Relaxed structures: C2/m Nb2Se(001) on Fm-3m ZrC(100)

2 cells of Nb2Se(001) on 4 of ZrC(100), with [010] along [011]; the film is strained by −2.9% and −4.9% in the plane and +3.8% along its normal. The learned potential PET-MAD placed the film on the substrate, for up to three pairs of terminations. DFT then relaxed up to 6 Å on each side of the interface, with the rest of the substrate held and the rest of the film rigid, and the same atoms of each slab alone.

The interface (20 C, 32 Nb, 16 Se and 20 Zr atoms), relaxed in r2SCAN+rVV10:
88
Lattice="3.3272 0 0 0 13.3087 0 0 0 43.2" pbc="T T F"
C 1.662 1.66 7.306
C 1.662 4.988 7.306
C 1.662 8.315 7.306
C 1.662 11.642 7.306
Zr 3.324 -0.001 7.382
Zr 3.324 3.326 7.382
Zr 3.324 6.654 7.382
Zr 3.324 9.981 7.382
C 3.324 3.325 9.636
C 3.324 6.653 9.636
C 3.324 9.98 9.636
C 3.324 13.307 9.636
Zr 1.662 1.665 9.674
Zr 1.662 4.992 9.674
Zr 1.662 8.319 9.674
Zr 1.662 11.646 9.674
Zr 0 0 11.995
C 1.664 1.664 11.995
Zr 0 3.327 11.995
C 1.664 4.991 11.995
Zr 0 6.654 11.995
C 1.664 8.318 11.995
Zr 0 9.982 11.995
C 1.664 11.645 11.995
Zr 1.661 1.667 14.312
Zr 1.624 4.994 14.342
Zr 1.667 8.321 14.312
Zr 1.704 11.648 14.342
C 3.304 3.337 14.354
C 3.304 6.648 14.375
C 0.024 9.991 14.354
C 0.024 13.302 14.375
Zr 0.08 0.061 16.632
C 1.646 1.666 16.61
Zr 3.235 3.277 16.614
Zr 3.249 6.715 16.633
C 1.683 8.32 16.61
Zr 0.093 9.931 16.614
C 1.504 5.007 16.827
C 1.825 11.661 16.827
Nb 1.159 4.926 18.936
Nb 2.172 11.581 18.936
Se 2.731 2.998 19.374
Se 0.601 9.652 19.374
Se 0.636 0.153 19.698
Se 2.696 6.807 19.698
Nb 0.915 2.375 21.455
Nb 2.418 9.03 21.455
Nb 2.612 4.621 21.605
Nb 0.721 11.275 21.605
Nb 2.413 0.099 21.773
Nb 0.92 6.754 21.772
Nb 2.498 2.437 23.838
Nb 0.835 9.091 23.838
Nb 0.835 4.556 23.989
Nb 2.499 11.21 23.989
Nb 0.833 0.184 24.193
Nb 2.497 6.839 24.193
Se 0.836 2.361 25.875
Se 2.499 9.015 25.875
Se 0.835 6.218 26.279
Se 2.499 12.872 26.279
Nb 2.499 4.268 26.512
Nb 0.835 10.922 26.512
Nb 0.833 5.336 28.762
Nb 2.497 11.99 28.762
Se 2.497 3.388 28.988
Se 0.834 10.042 28.988
Se 0.833 0.593 29.396
Se 2.497 7.247 29.396
Nb 0.83 2.773 31.079
Nb 2.494 9.427 31.079
Nb 2.494 5.054 31.28
Nb 0.831 11.709 31.28
Nb 2.495 0.538 31.441
Nb 0.832 7.192 31.441
Nb 2.497 2.812 33.505
Nb 0.834 9.467 33.505
Nb 0.834 5.003 33.663
Nb 2.498 11.657 33.663
Nb 0.832 0.632 33.85
Nb 2.496 7.287 33.85
Se 0.833 2.724 35.626
Se 2.497 9.379 35.626
Nb 2.497 4.686 35.82
Nb 0.833 11.34 35.82
Se 0.834 6.633 35.984
Se 2.497 13.287 35.984

The strained slab of C2/m Nb2Se(001) alone (32 Nb and 16 Se atoms), relaxed in r2SCAN+rVV10:
48
Lattice="3.3272 0 0 0 13.3087 0 0 0 30.24" pbc="T T F"
Se 2.503 2.971 6.709
Se 0.84 9.626 6.709
Nb 0.84 4.896 6.962
Nb 2.503 11.55 6.962
Se 0.84 0.227 7.182
Se 2.503 6.881 7.182
Nb 0.84 2.333 8.92
Nb 2.503 8.988 8.92
Nb 2.503 4.619 9.09
Nb 0.84 11.274 9.09
Nb 2.503 0.139 9.259
Nb 0.84 6.794 9.259
Nb 2.503 2.463 11.335
Nb 0.84 9.118 11.335
Nb 0.84 4.592 11.475
Nb 2.503 11.246 11.475
Nb 0.838 0.22 11.678
Nb 2.502 6.874 11.678
Se 0.84 2.397 13.361
Se 2.504 9.051 13.361
Se 0.84 6.254 13.764
Se 2.504 12.908 13.764
Nb 2.504 4.303 13.997
Nb 0.84 10.958 13.997
Nb 0.838 5.371 16.247
Nb 2.502 12.026 16.247
Se 2.502 3.423 16.473
Se 0.838 10.078 16.473
Se 0.838 0.628 16.881
Se 2.502 7.283 16.881
Nb 0.835 2.808 18.564
Nb 2.499 9.463 18.564
Nb 2.499 5.09 18.765
Nb 0.836 11.745 18.765
Nb 2.5 0.574 18.927
Nb 0.837 7.228 18.927
Nb 2.502 2.848 20.99
Nb 0.838 9.502 20.99
Nb 0.839 5.038 21.148
Nb 2.502 11.693 21.148
Nb 0.837 0.668 21.335
Nb 2.501 7.322 21.335
Se 0.838 2.76 23.112
Se 2.501 9.415 23.112
Nb 2.501 4.721 23.306
Nb 0.838 11.376 23.306
Se 2.502 0.014 23.47
Se 0.838 6.668 23.47
